Relaxed crystal structures

AgV2S4 (P3m1), relaxed in r2SCAN+rVV10:
{"group": "P3m1", "cell": {"a": 3.227, "c": 13.175}, "sites": [["Ag", "1a", 0, 0, 0], ["V", "1a", 0, 0, 0.2622], ["V", "1b", "1/3", "2/3", 0.7068], ["S", "1a", 0, 0, 0.5989], ["S", "1a", 0, 0, 0.8168], ["S", "1b", "1/3", "2/3", 0.15], ["S", "1b", "1/3", "2/3", 0.3702]]}

AgV2Se4 (P3m1), relaxed in r2SCAN+rVV10:
{"group": "P3m1", "cell": {"a": 3.41, "c": 13.842}, "sites": [["Ag", "1a", 0, 0, 0], ["V", "1a", 0, 0, 0.2584], ["V", "1b", "1/3", "2/3", 0.7065], ["Se", "1a", 0, 0, 0.596], ["Se", "1a", 0, 0, 0.8177], ["Se", "1b", "1/3", "2/3", 0.1442], ["Se", "1b", "1/3", "2/3", 0.369]]}

AuV2Se4 (Cm), relaxed in r2SCAN+rVV10:
{"group": "Cm", "cell": {"a": 5.96, "b": 3.36, "c": 13.914, "beta": 93.59}, "sites": [["Au", "2a", 0, 0, 0], ["V", "2a", 0.1101, 0, 0.7317], ["V", "2a", 0.3918, 0, 0.2858], ["Se", "2a", 0.0415, 0, 0.1759], ["Se", "2a", 0.0727, 0, 0.3958], ["Se", "2a", 0.4298, 0, 0.6216], ["Se", "2a", 0.4543, 0, 0.8456]]}

AuV2S4 (Cm), relaxed in r2SCAN+rVV10:
{"group": "Cm", "cell": {"a": 5.619, "b": 3.192, "c": 13.253, "beta": 94.05}, "sites": [["Au", "2a", 0, 0, 0], ["V", "2a", 0.1097, 0, 0.7272], ["V", "2a", 0.3881, 0, 0.2849], ["S", "2a", 0.0361, 0, 0.1762], ["S", "2a", 0.0705, 0, 0.3924], ["S", "2a", 0.428, 0, 0.6195], ["S", "2a", 0.4561, 0, 0.8392]]}

CuV2S4 (P3m1), relaxed in r2SCAN+rVV10:
{"group": "P3m1", "cell": {"a": 3.229, "c": 12.411}, "sites": [["Cu", "1a", 0, 0, 0], ["V", "1a", 0, 0, 0.2319], ["V", "1b", "1/3", "2/3", 0.7069], ["S", "1a", 0, 0, 0.5922], ["S", "1a", 0, 0, 0.8243], ["S", "1b", "1/3", "2/3", 0.1111], ["S", "1b", "1/3", "2/3", 0.3469]]}

AgNb2S4 (P3m1), relaxed in r2SCAN+rVV10:
{"group": "P3m1", "cell": {"a": 3.37, "c": 13.386}, "sites": [["Ag", "1a", 0, 0, 0], ["Nb", "1a", 0, 0, 0.2541], ["Nb", "1b", "1/3", "2/3", 0.7047], ["S", "1a", 0, 0, 0.5923], ["S", "1a", 0, 0, 0.8207], ["S", "1b", "1/3", "2/3", 0.1367], ["S", "1b", "1/3", "2/3", 0.3668]]}
